Relaxed structures from a DFT study of an O vacancy near the interface of amorphous Al2O3 on amorphous InGaZnO4

They can include metastable forms and reference structures, such as a clean host or a free molecule. Learned potentials proposed many of the starting structures, and made any amorphous part.

A periodic cell (Al52Ga20In20O157Zn20, charge +1, net moment 1 μB), relaxed in r2SCAN:
269
Lattice="11 0 0 0 11 0 0 0 25.6374" pbc="T T T"
O 7.581 9.513 0.248
O 0.272 9.936 0.217
Ga 8.325 3.768 0.284
In 2.552 3.981 0.461
O 5.657 7.263 0.584
Zn 6.887 0.264 0.694
Zn 3.498 0.583 0.663
In 3.572 7.582 1.037
O 1.432 7.739 1.048
Ga 5.666 5.351 1.082
O 8.935 5.358 1.07
In 9.423 9.112 1.079
O 5.787 3.288 1.225
O 3.813 5.452 1.221
In 10.949 6.164 1.169
O 3.051 2.249 1.62
O 9.09 2.684 1.597
Zn 10.995 2.906 1.639
O 3.345 9.846 1.569
O 0.397 0.976 1.726
Zn 1.468 9.685 1.826
O 0.926 4.494 2.164
O 5.811 0.313 2.358
O 9.657 7.546 2.533
O 8.799 10.612 2.475
Ga 5.807 2.142 2.599
O 6.372 5.613 2.846
Zn 8.436 5.828 2.946
Ga 10.373 0.317 3.095
O 4.304 7.73 3.057
Ga 2.835 2.054 3.425
Zn 8.867 2.894 3.502
O 0.406 9.734 3.479
In 4.271 9.905 3.477
O 1.068 6.742 3.652
O 7.179 2.1 3.822
O 4.587 2.695 3.899
Zn 4.999 4.713 3.99
Ga 1.342 4.898 3.959
Ga 10.744 7.989 3.975
O 2.88 0.373 4.105
In 7.384 10.938 4.145
O 9.344 4.579 4.243
Zn 2.887 7.141 4.247
O 1.622 3.031 4.35
In 6.025 7.355 4.303
O 10.113 1.486 4.483
O 3.209 5.209 4.547
O 6.021 9.415 4.458
O 7.92 6.913 5.002
Zn 1.606 10.206 5.034
O 2.963 8.85 5.116
Ga 5.697 2.435 5.523
O 6.174 4.238 5.522
O 8.776 10.075 5.48
Zn 0.122 2.983 5.665
O 10.657 8.132 5.769
O 6.574 0.905 5.942
O 0.852 4.941 5.879
In 8.277 5.004 5.961
O 5.046 6.84 6.122
In 2.787 4.075 6.384
In 9.774 0.566 6.483
O 4.123 2.343 6.592
In 8.666 8.251 6.598
O 0.831 10.763 6.728
Zn 0.285 6.551 6.751
In 3.865 8.31 6.936
O 9.712 2.647 7.015
Zn 2.711 0.953 7.124
O 1.48 2.554 7.174
O 4.124 10.417 7.311
Zn 5.645 5.414 7.376
O 9.401 6.311 7.388
O 1.739 7.699 7.614
In 6.339 10.832 7.672
O 7.418 4.443 7.787
O 7.033 8.824 7.805
Ga 0.812 9.312 7.903
O 3.996 4.528 8.027
O 8.428 0.422 8.129
In 8.075 2.559 8.497
O 6.065 1.886 8.64
Ga 4.401 2.73 8.554
O 10.111 9.049 8.621
In 0.245 3.053 8.815
Zn 8.525 5.52 9.023
O 4.183 8.338 9.046
O 3.307 1.191 9.132
Ga 3.86 10.238 9.217
O 5.931 6.122 9.267
O 1.943 9.779 9.358
O 10.936 1.118 9.549
O 9.422 3.804 9.633
Zn 2.263 7.614 9.584
In 6.296 8.156 9.663
O 5.676 10.405 9.815
O 1.724 3.892 9.993
In 9.348 10.904 9.966
Ga 9.995 7.891 10.134
Zn 1.627 0.52 10.153
O 8.326 7.062 10.228
Ga 4.705 5.286 10.339
O 4.558 3.42 10.377
O 0.503 6.921 10.377
Zn 6.099 1.28 10.557
O 8.058 1.479 10.58
O 3.213 6.412 10.766
Ga 2.9 2.988 11.18
O 9.783 9.364 11.299
In 1.261 5.335 11.585
O 2.192 1.394 11.731
In 9.192 2.82 11.689
O 3.39 9.354 11.845
O 5.905 8.481 11.938
O 5.455 5.921 12.015
Zn 7.546 6.248 11.96
Ga 4.236 7.507 11.98
O 10.976 3.67 12.161
O 5.228 1.229 12.25
O 8.161 4.51 12.402
Zn 5.016 10.329 12.373
O 2.864 4.221 12.52
O 10.152 1.11 12.801
Ga 0.977 1.279 13.094
Ga 9.818 8.901 13.09
O 8.319 7.721 13.199
Ga 2.3 9.106 13.339
Zn 4.367 4.889 13.425
O 0.57 8.236 13.424
O 3.278 7.335 13.518
Ga 5.934 2.04 13.705
O 0.643 5.55 13.675
Ga 6.707 8.415 13.743
O 7.793 2.172 13.8
Al 0.027 3.948 13.908
O 1.53 10.742 13.94
O 5.894 3.848 14.022
O 6.269 10.171 14.039
Al 7.785 4.037 14.06
O 1.023 2.578 14.379
O 9.52 9.902 14.58
Al 0.687 6.94 14.659
In 9.32 1.034 14.79
O 9.507 3.807 14.844
O 7.501 5.549 15.036
O 3.114 9.211 15.128
O 5.756 7.584 15.198
Al 3.673 7.488 15.333
O 5.33 1.427 15.392
O 4.151 5.671 15.356
O 10.239 7.194 15.616
Al 6.204 10.903 15.642
Al 1.944 10.415 15.673
Al 5.855 5.63 15.809
O 2.005 6.741 15.77
O 3.089 3.368 15.895
Al 9.852 8.936 16.039
Al 1.425 2.493 16.144
Al 2.517 5.032 16.142
Al 8.675 6.447 16.053
O 7.848 0.253 16.209
O 8.213 8.205 16.344
O 2.26 0.961 16.361
O 0.728 4.225 16.431
O 0.477 9.634 16.407
O 10.554 1.829 16.476
Al 4.604 2.704 16.467
Al 9.863 3.539 16.683
O 5.759 4.052 16.784
O 5.557 9.732 16.772
Al 6.529 8.188 16.894
O 8.088 2.748 17.209
O 8.932 5.088 17.193
O 6.65 6.363 17.347
O 3.997 7.666 17.305
Al 7.298 4.253 17.616
Al 7.916 1.102 17.752
Al 4.235 9.318 17.846
O 2.736 10.122 17.77
O 2.627 5.21 17.912
O 4.308 1.872 17.989
Al 0.987 9.542 18.125
Al 2.654 0.991 18.22
O 1.556 2.495 18.167
Al 2.788 6.879 18.363
O 10.276 3.439 18.54
Al 1.151 4.292 18.495
O 6.514 0.484 18.647
O 1.382 7.898 18.606
O 10.193 9.041 18.577
Al 10.879 1.748 18.699
O 6.791 8.476 18.684
O 9.3 0.754 18.789
O 0.848 0.152 18.909
O 0.109 5.695 18.874
Al 7.226 6.748 19.096
Al 9.457 4.983 19.216
Al 10.673 7.372 19.232
O 7.46 4.692 19.323
O 8.944 6.774 19.276
Al 5.142 1.417 19.521
O 4.641 9.347 19.626
Al 9.315 10.181 19.61
Al 6.505 9.948 19.797
O 3.449 0.722 19.961
O 3.531 6.768 19.978
O 1.851 4.278 20.327
O 6.008 6.385 20.346
O 5.959 2.814 20.436
O 0.382 1.876 20.52
Al 4.96 7.78 20.665
Al 0.772 0.134 20.768
Al 6.151 4.623 20.762
O 5.867 0.342 20.947
O 1.88 9.66 20.866
O 9.735 4.685 20.964
Al 2.953 5.489 21.041
O 10.946 7.421 20.994
Al 3.615 10.218 21.002
O 10.159 10.374 21.132
O 6.535 8.82 21.293
Al 1.268 3.033 21.433
Al 6.686 1.744 21.726
O 4.361 4.549 21.652
Al 0.026 5.736 21.798
Al 1.401 8.144 21.752
O 3.857 8.522 21.887
O 1.831 6.384 22.102
O 8.268 2.406 22.235
O 7.131 4.84 22.32
Al 8.835 4.217 22.427
O 2.621 2.409 22.466
O 0.897 0.342 22.562
O 0.487 4.037 22.635
Al 7.274 9.478 22.719
O 3.831 10.957 22.744
Al 4.099 3.281 22.864
Al 10.44 10.226 22.937
O 7.183 0.246 23.136
O 5.52 2.178 23.077
O 9.779 5.924 23.109
O 8.952 9.074 23.134
Al 2.381 0.816 23.271
O 0.609 8.792 23.274
O 5.037 6.621 23.47
Al 4.229 8.131 23.539
Al 5.368 0.266 23.607
Al 6.51 5.791 23.692
Al 8.549 1.616 23.836
Al 9.297 7.433 23.812
O 5.722 9.277 23.931
O 9.923 0.538 24.223
O 9.289 3.565 24.196
O 7.57 7.161 24.196
Al 0.069 3.964 24.319
O 4.062 3.487 24.622
O 2.913 8.288 24.679
O 2.107 0.564 24.947
Al 1.062 8.445 24.997
Al 5.683 2.738 25.11
O 6.602 4.637 25.081
O 7.445 2.041 25.196
O 0.979 5.181 25.196
Al 6.599 8.262 25.205
O 5.173 0.874 25.27
O 0.565 2.606 25.329
O 10.255 7.668 25.28
Al 0.401 0.778 25.495

A periodic cell (Al52Ga20In20O157Zn20, charge +2), relaxed in r2SCAN:
269
Lattice="11 0 0 0 11 0 0 0 25.6374" pbc="T T T"
O 0.367 9.976 0.197
O 7.644 9.556 0.254
Ga 8.323 3.886 0.424
In 2.626 4.014 0.531
O 5.768 7.258 0.603
Zn 7.028 0.332 0.7
Zn 3.684 0.603 0.672
In 3.675 7.609 0.985
Ga 5.735 5.385 1.112
O 1.523 7.781 1.088
In 9.484 9.16 1.077
O 5.927 3.294 1.2
O 9.008 5.43 1.198
O 3.889 5.479 1.292
In 0.026 6.226 1.266
O 3.424 9.858 1.532
O 3.184 2.255 1.643
O 9.134 2.724 1.627
Zn 0.026 2.962 1.686
O 0.487 1.038 1.773
Zn 1.549 9.693 1.833
O 1.007 4.518 2.19
O 5.845 0.346 2.314
O 8.858 10.682 2.461
Ga 5.826 2.168 2.591
O 9.711 7.637 2.569
O 6.419 5.617 2.887
Zn 8.493 5.917 3.049
O 4.348 7.756 3.045
Ga 10.435 0.351 3.109
Ga 2.885 2.066 3.433
In 4.333 9.92 3.449
Zn 8.881 2.92 3.535
O 0.475 9.78 3.488
O 1.068 6.756 3.661
O 7.199 2.112 3.827
O 4.629 2.728 3.91
Zn 5.02 4.741 4.001
Ga 1.386 4.914 3.992
Ga 10.791 8.056 4.013
O 2.956 0.385 4.107
In 7.429 10.964 4.141
Zn 2.907 7.169 4.193
O 9.401 4.579 4.295
In 6.056 7.374 4.301
O 1.669 3.041 4.359
O 6.075 9.437 4.442
O 10.143 1.508 4.5
O 3.236 5.245 4.58
O 7.966 6.922 4.987
Zn 1.679 10.247 5.041
O 2.994 8.854 5.11
Ga 5.729 2.45 5.522
O 6.196 4.257 5.539
O 8.814 10.08 5.47
Zn 0.134 2.997 5.647
O 10.694 8.163 5.812
O 0.876 4.943 5.896
O 6.608 0.924 5.954
In 8.29 5.008 5.979
O 5.104 6.866 6.134
In 2.808 4.086 6.402
In 9.797 0.572 6.489
O 4.15 2.365 6.602
In 8.68 8.271 6.61
O 0.854 10.773 6.723
Zn 0.289 6.543 6.755
In 3.874 8.305 6.931
O 9.73 2.653 7.025
Zn 2.728 0.964 7.115
O 1.497 2.553 7.159
O 4.138 10.423 7.308
Zn 5.662 5.42 7.369
O 9.402 6.324 7.396
O 1.754 7.681 7.609
In 6.339 10.843 7.677
O 7.418 4.439 7.797
O 7.043 8.843 7.822
Ga 0.808 9.288 7.852
O 8.435 0.42 8.125
O 4.012 4.543 8.065
In 8.066 2.548 8.483
Ga 4.41 2.724 8.554
O 10.112 9.045 8.597
O 6.063 1.875 8.658
In 0.235 3.052 8.775
Zn 8.512 5.521 9.021
O 4.176 8.34 9.047
O 3.294 1.196 9.132
Ga 3.851 10.243 9.204
O 5.928 6.127 9.273
O 1.935 9.768 9.328
O 10.905 1.138 9.561
O 9.415 3.807 9.613
Zn 2.242 7.628 9.577
In 6.279 8.164 9.664
O 5.645 10.416 9.855
O 1.694 3.89 9.974
In 9.33 10.903 9.972
Zn 1.595 0.499 10.111
Ga 9.978 7.881 10.096
O 8.311 7.055 10.223
Ga 4.654 5.28 10.271
O 4.539 3.408 10.383
O 0.489 6.93 10.391
Zn 6.076 1.298 10.594
O 8.032 1.475 10.578
O 3.174 6.402 10.756
Ga 2.862 2.954 11.129
O 9.758 9.339 11.28
In 9.19 2.852 11.606
In 1.249 5.34 11.582
O 2.161 1.36 11.703
Zn 7.479 6.206 11.913
O 5.848 8.461 11.93
O 3.339 9.333 11.886
O 5.394 5.897 11.997
Ga 4.184 7.494 11.979
O 10.926 3.742 12.15
O 5.193 1.248 12.3
O 8.054 4.45 12.361
Zn 4.975 10.331 12.361
O 2.796 4.155 12.499
O 10.111 1.139 12.728
Ga 0.938 1.252 13.046
Ga 9.752 8.805 13.045
O 8.247 7.646 13.172
Zn 4.296 4.862 13.326
Ga 2.217 9.052 13.342
O 3.188 7.301 13.514
O 0.498 8.167 13.46
Ga 6.644 8.368 13.724
Ga 5.858 2.054 13.778
O 0.726 5.496 13.772
O 7.705 2.17 13.856
Al 0.017 3.925 13.894
O 1.424 10.696 13.912
Al 7.8 4.007 14.04
O 6.218 10.127 14.042
O 5.816 3.893 14.138
O 0.997 2.535 14.347
O 9.416 9.854 14.486
In 9.265 0.977 14.683
Al 0.615 6.901 14.732
O 9.491 3.832 14.805
O 7.461 5.477 15.034
O 5.62 7.508 15.121
O 2.946 9.132 15.208
O 4.024 5.561 15.307
Al 3.603 7.395 15.304
O 5.289 1.369 15.454
Al 5.752 5.325 15.628
O 10.141 7.185 15.644
Al 1.765 10.377 15.642
Al 6.186 10.842 15.647
O 1.92 6.671 15.888
O 3.006 3.232 15.954
Al 9.669 8.932 15.982
Al 1.299 2.374 16.128
Al 2.434 4.901 16.104
Al 8.577 6.411 16.066
O 7.855 0.176 16.175
O 8.041 8.162 16.246
O 10.427 1.767 16.34
O 2.212 0.881 16.363
O 0.277 9.675 16.409
Al 4.512 2.586 16.54
O 0.652 4.109 16.465
Al 9.792 3.486 16.649
O 5.434 9.69 16.746
O 5.651 3.929 16.836
Al 6.339 8.045 16.798
O 8.039 2.783 17.132
O 8.91 5.064 17.21
O 3.901 7.58 17.229
O 6.595 6.225 17.285
Al 7.995 1.13 17.641
Al 7.222 4.29 17.583
Al 3.998 9.262 17.67
O 2.542 5.068 17.878
O 2.519 10.111 17.871
O 4.241 1.778 18.133
Al 2.548 6.788 18.135
Al 0.774 9.499 18.119
O 1.397 2.312 18.209
Al 2.607 0.955 18.25
O 6.569 0.541 18.497
Al 1.057 4.195 18.484
O 1.216 7.858 18.503
O 10.209 3.382 18.563
O 6.683 8.385 18.56
O 10.008 8.977 18.596
O 9.189 0.834 18.881
O 0.07 5.647 18.902
Al 10.781 1.73 18.963
Al 7.157 6.714 19.031
Al 9.406 4.941 19.209
Al 10.559 7.332 19.211
O 0.424 10.911 19.173
O 7.345 4.677 19.32
O 8.863 6.703 19.269
O 4.524 9.201 19.405
Al 6.352 9.961 19.415
Al 5.37 1.464 19.478
Al 9.514 10.284 19.695
O 3.312 6.663 19.794
O 2.87 0.643 20.093
O 1.791 4.175 20.303
O 5.952 6.472 20.335
Al 4.642 7.641 20.328
O 7.838 9.794 20.392
O 6.109 2.715 20.535
O 5.408 0.086 20.596
O 0.384 1.832 20.663
Al 1.234 0.177 20.77
Al 6.148 4.667 20.797
Al 2.873 5.409 20.931
O 9.716 4.68 20.962
O 10.851 7.44 20.977
O 2.016 9.478 20.969
Al 3.784 10.231 20.986
Al 1.281 3.014 21.524
O 4.351 4.559 21.537
O 9.91 10.578 21.451
Al 10.998 5.74 21.754
Al 1.294 8.1 21.768
O 4.304 8.53 21.796
Al 6.799 1.912 21.996
O 1.804 6.362 22.01
Al 8.243 10.1 22.058
O 7.168 4.908 22.309
O 8.424 2.495 22.409
O 2.689 2.491 22.538
Al 8.886 4.343 22.489
O 1.116 0.293 22.57
O 0.477 4.071 22.671
O 3.955 10.983 22.747
O 7.021 0.231 22.753
Al 4.14 3.44 22.939
O 9.785 5.992 23.084
Al 10.669 10.326 23.101
O 5.666 2.551 23.159
Al 2.559 0.868 23.32
O 0.632 8.765 23.303
O 9.07 9.192 23.302
O 5.005 6.457 23.539
Al 4.288 8.018 23.497
Al 6.565 5.815 23.738
Al 5.455 10.888 23.683
Al 9.326 7.501 23.856
Al 8.919 1.959 24.048
O 7.62 7.169 24.212
O 5.528 9.185 24.158
O 10.136 0.698 24.287
O 9.406 3.718 24.344
Al 0.197 4.077 24.394
O 2.91 8.171 24.591
O 4.094 3.545 24.701
O 2.245 0.634 24.988
Al 1.121 8.401 25.019
Al 5.777 2.744 25.051
O 6.726 4.663 25.114
O 5.305 0.872 25.17
O 7.575 2.025 25.193
O 1.078 5.301 25.247
Al 6.667 8.306 25.191
O 10.318 7.675 25.322
O 0.696 2.7 25.389
Al 0.575 0.85 25.579

A periodic cell (Al52Ga20In20O157Zn20), relaxed in r2SCAN:
269
Lattice="11 0 0 0 11 0 0 0 25.6374" pbc="T T T"
O 7.583 9.493 0.228
O 0.292 9.925 0.235
Ga 8.312 3.741 0.282
In 2.574 3.95 0.472
Zn 3.57 0.542 0.65
O 5.692 7.204 0.583
Zn 6.916 0.252 0.661
In 3.59 7.529 1.047
Ga 5.697 5.318 1.055
O 8.962 5.325 1.071
O 1.413 7.721 1.109
In 9.419 9.096 1.055
O 5.853 3.245 1.171
In 10.952 6.148 1.165
O 3.841 5.399 1.276
O 3.097 2.208 1.619
O 9.088 2.664 1.602
Zn 10.988 2.898 1.638
O 3.358 9.814 1.567
O 0.42 0.976 1.742
Zn 1.483 9.648 1.836
O 0.932 4.475 2.176
O 5.818 0.293 2.33
O 9.653 7.534 2.529
O 8.815 10.591 2.479
Ga 5.81 2.123 2.565
O 6.393 5.577 2.845
Zn 8.444 5.801 2.933
Ga 10.387 0.303 3.094
O 4.314 7.704 3.066
Ga 2.849 2.025 3.416
Zn 8.86 2.875 3.503
O 0.416 9.722 3.49
In 4.289 9.883 3.463
O 1.065 6.722 3.689
O 7.17 2.078 3.815
O 4.601 2.682 3.881
Zn 5.001 4.694 3.965
Ga 1.349 4.876 3.962
Ga 10.741 7.977 3.969
O 2.906 0.352 4.118
In 7.395 10.921 4.136
O 9.338 4.557 4.249
Zn 2.888 7.125 4.25
In 6.036 7.328 4.299
O 1.647 3.006 4.357
O 6.037 9.394 4.445
O 10.115 1.47 4.49
O 3.216 5.192 4.549
O 7.925 6.904 5.018
Zn 1.62 10.188 5.031
O 2.975 8.832 5.119
Ga 5.709 2.417 5.502
O 6.173 4.224 5.522
O 8.774 10.065 5.496
Zn 0.123 2.957 5.656
O 10.655 8.116 5.768
O 6.586 0.89 5.942
O 0.851 4.908 5.88
In 8.27 4.993 5.963
O 5.057 6.824 6.127
In 2.794 4.039 6.364
In 9.775 0.55 6.5
O 4.135 2.318 6.582
In 8.672 8.24 6.611
Zn 0.287 6.528 6.734
O 0.835 10.744 6.722
In 3.87 8.288 6.939
O 9.714 2.634 7.025
Zn 2.723 0.93 7.109
O 1.485 2.527 7.17
O 4.132 10.395 7.31
Zn 5.638 5.393 7.381
O 9.408 6.291 7.391
O 1.741 7.676 7.608
In 6.343 10.822 7.673
O 7.418 4.435 7.796
O 7.03 8.81 7.807
Ga 0.809 9.289 7.89
O 3.984 4.504 8.018
O 8.425 0.415 8.15
In 8.073 2.555 8.514
O 6.061 1.88 8.648
Ga 4.394 2.715 8.554
O 10.105 9.029 8.596
In 0.241 3.039 8.8
Zn 8.536 5.508 9.029
O 3.307 1.17 9.121
O 4.179 8.322 9.052
Ga 3.859 10.22 9.216
O 5.908 6.106 9.274
O 1.939 9.757 9.348
O 10.94 1.097 9.516
O 9.435 3.801 9.647
Zn 2.243 7.59 9.581
In 6.289 8.141 9.662
O 5.677 10.393 9.813
O 1.689 3.875 10.016
In 9.341 10.929 10.001
Zn 1.629 0.506 10.131
Ga 9.981 7.885 10.112
O 8.309 7.058 10.222
O 4.528 3.414 10.38
Ga 4.685 5.279 10.354
O 0.478 6.901 10.368
Zn 6.095 1.269 10.56
O 8.05 1.509 10.587
O 3.191 6.403 10.773
Ga 2.878 2.983 11.2
O 9.765 9.355 11.278
In 1.203 5.307 11.601
O 2.176 1.375 11.718
In 9.194 2.839 11.725
O 3.371 9.361 11.844
O 5.885 8.484 11.949
O 5.432 5.925 12.024
Zn 7.525 6.266 11.968
Ga 4.212 7.509 11.98
O 5.205 1.225 12.243
O 10.966 3.654 12.264
O 8.126 4.525 12.394
Zn 4.992 10.329 12.386
O 2.843 4.219 12.537
O 10.12 1.056 12.753
Ga 0.941 1.243 13.065
Ga 9.799 8.92 13.074
O 8.295 7.745 13.195
Ga 2.286 9.119 13.348
Zn 4.347 4.894 13.44
O 0.547 8.259 13.412
O 3.264 7.351 13.522
O 0.603 5.587 13.649
Ga 5.917 2.035 13.697
O 7.774 2.17 13.757
Ga 6.684 8.431 13.755
O 5.874 3.842 14.021
O 1.51 10.734 13.957
Al 0.069 3.97 14.055
Al 7.756 4.047 14.052
O 6.243 10.186 14.059
O 0.994 2.494 14.366
Al 0.657 6.965 14.644
O 9.488 9.931 14.554
In 9.31 1.069 14.777
O 9.446 3.769 14.84
O 7.479 5.57 15.029
O 3.097 9.219 15.135
O 5.744 7.601 15.214
Al 3.649 7.5 15.341
O 5.321 1.446 15.391
O 4.132 5.688 15.358
O 10.203 7.224 15.587
Al 1.929 10.415 15.71
Al 6.19 10.923 15.666
Al 5.839 5.668 15.821
O 1.977 6.764 15.753
O 3.078 3.391 15.867
Al 9.823 8.968 16.002
Al 1.417 2.505 16.119
O 0.669 4.251 16.123
Al 2.459 5.042 16.108
Al 8.644 6.479 16.055
O 7.841 0.287 16.211
O 2.251 0.981 16.354
O 8.198 8.245 16.356
O 0.421 9.665 16.434
O 10.532 1.849 16.504
Al 4.596 2.739 16.453
Al 9.835 3.562 16.673
O 5.754 4.085 16.787
O 5.528 9.745 16.787
Al 6.516 8.217 16.919
O 8.083 2.776 17.237
O 8.929 5.124 17.187
O 3.97 7.663 17.308
O 6.661 6.391 17.352
Al 7.294 4.286 17.627
O 2.706 10.129 17.734
Al 7.919 1.12 17.772
O 2.532 5.218 17.88
Al 4.197 9.317 17.86
O 4.296 1.911 17.971
O 1.542 2.578 18.101
Al 2.629 1.028 18.2
Al 0.934 9.583 18.163
Al 2.738 6.886 18.353
O 10.304 3.499 18.515
O 6.499 0.499 18.631
Al 1.157 4.305 18.647
O 1.354 7.927 18.577
Al 10.858 1.775 18.664
O 6.769 8.498 18.703
O 10.192 9.118 18.733
O 9.287 0.78 18.829
O 0.881 0.235 18.863
O 0.116 5.735 18.915
Al 7.217 6.778 19.124
Al 9.461 5.028 19.235
O 7.475 4.731 19.329
O 8.944 6.814 19.324
Al 10.68 7.431 19.304
Al 5.136 1.459 19.504
O 4.589 9.346 19.643
Al 6.485 9.972 19.809
Al 9.236 10.239 19.771
O 3.409 0.789 19.93
O 3.483 6.766 19.968
O 5.971 6.396 20.336
O 5.982 2.824 20.429
O 1.884 4.266 20.36
O 0.418 1.937 20.483
Al 0.846 0.202 20.74
Al 4.905 7.785 20.721
Al 6.159 4.633 20.771
O 1.918 9.719 20.814
O 5.758 0.369 20.911
O 9.775 4.701 20.969
O 0.058 7.45 21.042
Al 3.643 10.305 20.977
Al 2.971 5.49 21.066
O 10.265 10.476 21.172
O 6.337 8.811 21.394
Al 1.304 3.017 21.48
O 4.388 4.569 21.634
Al 6.648 1.723 21.77
Al 0.067 5.764 21.838
Al 1.591 8.166 21.771
O 3.67 8.428 21.943
Al 7.715 9.691 22.043
O 8.285 2.381 22.227
O 1.863 6.335 22.157
O 7.177 4.864 22.295
Al 8.861 4.205 22.413
O 1.003 0.431 22.542
O 2.692 2.446 22.483
O 0.495 4.02 22.655
O 3.89 10.955 22.723
Al 4.152 3.342 22.889
Al 10.59 10.248 22.932
O 7.15 0.162 23.038
O 9.073 9.071 23.023
O 5.617 2.357 23.107
O 9.796 5.926 23.12
Al 2.479 0.849 23.289
O 0.755 8.856 23.282
O 5.037 6.547 23.463
Al 4.167 8.022 23.588
Al 6.552 5.791 23.682
Al 5.417 10.919 23.667
Al 8.633 1.639 23.829
Al 9.281 7.452 23.779
O 9.996 0.537 24.209
O 9.315 3.536 24.196
O 7.584 7.16 24.196
O 5.412 9.201 24.191
Al 0.089 3.95 24.336
O 4.068 3.488 24.653
O 2.853 8.102 24.73
O 2.155 0.548 24.954
Al 5.72 2.679 25.017
Al 1.059 8.404 25.013
O 6.657 4.617 25.06
O 5.212 0.834 25.202
O 7.498 1.979 25.177
O 0.994 5.166 25.215
O 10.273 7.672 25.241
Al 6.571 8.261 25.159
O 0.601 2.595 25.346
Al 0.453 0.763 25.506
